Relaxed point defects in AgCuIn2Te2Se2 (C2)

Each is one defect in a periodic cell, named by the atoms that it adds and removes. Nearby atoms may have rearranged, and its site needn't be the most stable one. Unless it was free, the lattice is the bulk crystal's, which may come from another functional.

In in place of one Ag atom (Ag5Cu6In13Se12Te12, charge +2), relaxed in r2SCAN+rVV10:
48
Lattice="-4.281 6.1016 8.742 -4.281 -6.1016 8.742 8.6203 0 8.6928" pbc="T T T"
In -0.029 0.103 4.407
Cu -2.122 -2.746 6.5
Se -0.07 -1.471 6.498
In -2.037 3.172 6.564
Te 2.11 1.763 8.523
Te -2.07 -4.33 8.557
Ag 0.013 -0.05 8.738
In 4.194 -0.037 8.701
Te -2.078 1.717 8.912
Cu 2.195 -2.749 10.884
Se -4.361 -1.453 10.885
Se 0.147 -1.467 10.949
Se 4.223 -1.443 10.895
In 2.201 3.206 10.901
Cu -2.098 3.354 10.876
Se -4.173 4.644 10.92
Se -0.039 4.62 10.898
In -2.122 -2.815 10.987
Te 2.084 -4.376 12.863
Te -2.205 1.747 12.874
Te 6.371 1.752 12.878
Ag -4.296 -0.051 13.12
Ag 4.267 -0.039 13.134
In 0.016 0.078 13.083
Ag -0.009 6.033 13.122
Te -2.065 -4.381 13.276
Te -6.346 1.755 13.254
Te 2.226 1.767 13.27
In 2.201 -2.808 15.147
Se -0.039 -1.43 15.244
In -2.117 3.201 15.231
Se 4.286 4.662 15.249
Cu -2.052 -2.752 15.255
Se -4.113 -1.486 15.301
Se 4.462 -1.479 15.311
Cu 2.219 3.368 15.275
Se 0.141 4.601 15.306
Te 2.104 1.718 17.226
In 4.329 -6.043 17.438
In 4.319 0.057 17.436
In -4.178 -0.049 17.479
Ag -0.031 -0.038 17.5
Te 2.112 -4.329 17.569
Te -2.092 1.762 17.615
Cu 2.246 -2.756 19.629
In 2.114 3.182 19.566
Se 0.179 -1.487 19.687
In 0.044 0.11 21.761

In in place of one Ag atom (Ag5Cu6In13Se12Te12, charge +1, atomic moments summing to 0.7 μB), relaxed in r2SCAN+rVV10:
48
Lattice="-4.281 6.1016 8.742 -4.281 -6.1016 8.742 8.6203 0 8.6928" pbc="T T T"
In 0.004 0.071 4.514
Cu -2.145 -2.755 6.496
In -2.09 3.204 6.52
Se -0.086 -1.487 6.606
Te 2.107 1.743 8.504
Te -2.139 -4.306 8.565
In 4.263 0.012 8.71
In -4.263 5.975 8.735
Ag -0.018 -0.004 8.796
Te -2.104 1.764 8.899
Cu 2.198 -2.743 10.871
Se -4.356 -1.43 10.894
Se 4.235 -1.447 10.878
In 2.185 3.208 10.864
Cu -2.104 3.364 10.897
Se -0.047 4.64 10.882
In -2.112 -2.808 10.956
Se 0.157 -1.454 10.963
Se -4.176 4.621 11.109
Te 2.095 -4.363 12.856
Te -2.178 1.747 12.895
Te 6.422 1.72 12.871
Ag -4.285 -0.022 13.137
Ag 4.283 -0.028 13.111
In 0.034 0.073 13.092
Ag -0.008 6.05 13.117
Te 2.226 1.762 13.238
Te -2.062 -4.351 13.271
Te -6.384 1.728 13.267
Se 4.246 4.612 15.061
In 2.197 -2.831 15.173
Se -0.042 -1.437 15.232
Cu 2.186 3.347 15.245
Cu -2.07 -2.743 15.257
Se -4.138 -1.473 15.319
Se 4.45 -1.463 15.301
In -2.124 3.21 15.257
Se 0.134 4.62 15.312
Te 2.109 1.751 17.239
In 4.315 0.069 17.434
In -4.238 0.014 17.475
Ag -0.002 -0.037 17.473
Te 2.195 -4.325 17.577
Te -2.072 1.743 17.622
Cu 2.275 -2.767 19.637
Se 0.183 -1.531 19.599
In 2.159 3.204 19.609
In 0.026 0.064 21.665

In in place of one Cu atom (Ag6Cu5In13Se12Te12, charge +2), loosely relaxed in r2SCAN+rVV10:
48
Lattice="-4.281 6.1016 8.742 -4.281 -6.1016 8.742 8.6203 0 8.6928" pbc="T T T"
In 0.099 -0.013 4.353
Ag 4.251 -0.041 4.389
Cu -2.06 -2.74 6.518
Se -0.031 -1.449 6.524
In -2.112 3.316 6.638
Te -2.184 -4.338 8.513
Te 2.097 1.766 8.511
In 4.196 -0.008 8.724
Ag 0.007 -0.044 8.755
Ag -4.2 6.03 8.801
Te -2.068 1.728 8.912
In -2.006 -2.934 10.887
Cu 2.212 -2.747 10.885
Se 0.176 -1.459 10.95
Se 4.252 -1.464 10.874
Se -4.235 -1.371 10.895
In 2.077 3.186 10.884
Cu -2.092 3.346 10.892
Se -0.085 4.675 10.885
Se -4.154 4.602 10.96
Te 2.083 -4.363 12.868
Te -2.195 1.753 12.893
Ag 4.148 -0.104 13.1
In 0 0.076 13.076
Te 6.385 1.595 13.074
Ag -4.294 -0.002 13.205
Te -2.079 -4.332 13.272
Te -6.362 1.76 13.272
Te 2.207 1.779 13.26
In 2.182 -2.768 15.137
Se -0.059 -1.425 15.23
Se 4.246 4.654 15.24
Cu -2.072 -2.738 15.266
Se -4.126 -1.47 15.342
Se 4.486 -1.492 15.296
In -2.099 3.201 15.255
Cu 2.194 3.381 15.251
Se 0.135 4.632 15.315
Te 2.103 1.764 17.23
In 4.316 0.123 17.347
Te 2.241 -4.478 17.413
Ag -0.008 0.016 17.415
In -4.268 0.064 17.474
Te -2.083 1.761 17.63
In 2.213 -2.83 19.631
In 2.201 3.224 19.598
Se 0.039 -1.366 19.674
In 0.031 0.132 21.91

In in place of one Cu atom (Ag6Cu5In13Se12Te12, charge +1, atomic moments summing to 0.6 μB), relaxed in r2SCAN+rVV10:
48
Lattice="-4.281 6.1016 8.742 -4.281 -6.1016 8.742 8.6203 0 8.6928" pbc="T T T"
In 0.067 0.002 4.38
Ag 4.245 -0.035 4.389
Cu -2.071 -2.748 6.512
Se -0.034 -1.468 6.534
In -2.108 3.29 6.582
Te -2.171 -4.336 8.523
Te 2.108 1.769 8.514
Ag 0.018 -0.024 8.745
In 4.208 -0.025 8.696
Ag -4.205 6.049 8.811
Te -2.047 1.758 8.888
In -1.88 -2.903 10.88
Cu 2.249 -2.781 10.88
Se 4.26 -1.469 10.864
Se 0.281 -1.42 10.949
Se -3.987 -1.307 10.897
In 1.961 3.211 10.888
Cu -2.17 3.337 10.881
Se -0.194 4.694 10.877
Se -4.197 4.615 10.977
Te 2.069 -4.355 12.883
Te -2.188 1.743 12.881
Te 6.364 1.575 13.048
Ag 4.133 -0.122 13.107
In 0.011 0.068 13.095
Ag -4.3 0.002 13.198
Te -2.087 -4.328 13.259
Te -6.389 1.738 13.274
Te 2.198 1.776 13.252
In 2.169 -2.8 15.172
In -2.103 3.186 15.239
Cu -2.069 -2.74 15.26
Se -4.124 -1.474 15.328
Se 4.469 -1.508 15.31
Se -0.059 -1.42 15.251
Cu 2.204 3.367 15.256
Se 0.132 4.601 15.292
Se 4.256 4.646 15.252
Te 2.134 1.74 17.237
Te 2.217 -4.507 17.417
In 4.369 0.107 17.368
Ag 0.023 -0.008 17.478
In -4.275 0.057 17.457
Te -2.075 1.743 17.61
In 2.26 -2.644 19.612
In 2.189 3.206 19.601
Se -0.141 -1.378 19.717
In -0.011 0.106 21.905

One Ag vacancy (Ag15Cu16In32Se32Te32, charge -1), relaxed in r2SCAN+rVV10:
127
Lattice="-17.2017 0 0.0655 8.6203 12.2032 8.6928 -8.6203 12.2032 -8.6928" pbc="T T T"
Se -8.541 10.896 -6.607
In -19.394 9.344 -6.479
In -10.688 9.388 -6.501
Cu -15.053 9.458 -6.506
Cu -6.549 9.532 -6.524
Se -12.993 10.737 -6.532
Se -21.631 10.761 -6.514
Se -17.128 10.74 -6.442
Te -15.117 7.855 -4.493
Te -6.523 7.87 -4.547
Te -19.429 13.943 -4.456
Te -10.794 13.952 -4.531
In -8.609 12.216 -4.371
In -4.327 6.148 -4.334
In -12.916 6.153 -4.3
Ag -12.889 12.161 -4.315
Ag -4.354 12.159 -4.347
In -17.218 12.257 -4.297
Ag -8.613 18.246 -4.339
Ag -17.236 18.256 -4.298
Te -10.707 7.851 -4.159
Te -6.436 13.96 -4.175
Te -19.318 7.841 -4.124
Te -15.006 13.943 -4.137
Cu -6.444 3.313 -2.158
Se -13.02 4.619 -2.159
Se -4.392 4.619 -2.196
In -6.474 9.322 -2.164
Se -17.307 10.746 -2.152
Se -8.708 10.747 -2.19
In -10.757 15.417 -2.162
In -2.155 15.441 -2.171
Cu -6.455 15.556 -2.179
Se -12.999 16.849 -2.173
Se -4.401 16.858 -2.194
In -10.766 3.222 -2.14
In -2.149 3.173 -2.114
Se -17.105 4.617 -2.073
Se -8.508 4.618 -2.107
In -15.058 9.329 -2.126
Cu -19.359 9.441 -2.126
Cu -10.755 9.428 -2.142
Se -12.81 10.741 -2.095
Se -4.22 10.737 -2.13
Cu -15.053 15.552 -2.147
Se -17.112 16.852 -2.07
Se -8.516 16.85 -2.108
Cu -15.05 3.264 -2.004
Te -6.459 1.721 -0.155
Te -2.202 7.844 -0.182
Te -6.508 13.965 -0.162
Te -2.193 20.089 -0.169
Te -15.302 1.599 -0.088
Te -10.809 7.838 -0.133
Te -15.102 13.955 -0.133
Te -10.812 20.058 -0.145
In -12.991 0.084 0.024
In -4.204 0.081 0.042
Ag -4.295 6.034 0.028
In -8.604 6.138 0.036
In -0.006 6.129 -0.004
Ag -8.602 12.159 0.04
Ag -0.001 12.159 0.01
In -4.318 12.251 0.016
Ag -12.937 18.277 0.05
Ag -4.277 18.281 0.032
In -8.608 18.366 0.037
In -0.001 18.382 0.008
Ag -8.603 24.377 0.039
Te -1.88 1.574 0.136
Ag -12.916 6.036 0.061
In -12.906 12.247 0.057
Te -10.739 1.727 0.214
Te -15.01 7.84 0.231
Te -6.399 7.835 0.198
Te -2.109 13.943 0.182
Te -10.705 13.951 0.213
Te -15.011 20.089 0.234
Te -6.399 20.056 0.196
Cu -2.108 3.245 2.047
Se -0.086 4.627 2.138
Se -0.095 16.85 2.144
In -15.046 3.179 2.173
In -6.428 3.222 2.194
Cu -10.745 3.319 2.222
Se -8.687 4.621 2.178
Se -4.16 4.596 2.224
In -10.734 9.326 2.226
In -2.15 9.332 2.174
Cu -6.447 9.426 2.211
Cu 2.156 9.428 2.175
Se -12.992 10.736 2.2
Se -4.401 10.744 2.165
Se 0.102 10.741 2.22
In -15.053 15.435 2.23
In -6.449 15.425 2.217
Cu -10.746 15.547 2.215
Cu -2.146 15.543 2.18
Se -4.203 16.846 2.238
Se -8.695 16.854 2.179
Se -12.804 4.621 2.271
Se -8.498 10.746 2.259
Se -12.806 16.851 2.264
Te -6.499 7.839 4.218
Te 2.109 7.845 4.185
Te -2.203 13.946 4.188
Te -10.776 13.962 4.229
In -4.287 6.139 4.359
In -12.88 6.155 4.408
Ag -12.856 12.155 4.435
In -8.599 12.222 4.438
Ag -4.323 12.162 4.4
In 0.006 12.256 4.367
Ag -8.595 18.25 4.422
Ag 0.014 18.256 4.384
Te -2.091 7.845 4.535
Te 2.22 13.936 4.518
Te -10.687 7.875 4.606
Te -6.412 13.959 4.585
Cu -2.137 9.443 6.536
In 2.196 9.352 6.535
Se -0.075 10.74 6.509
In -6.499 9.379 6.557
Cu -10.607 9.527 6.594
Se -4.199 10.732 6.599
Se 4.448 10.748 6.585
Se -8.637 10.899 6.672
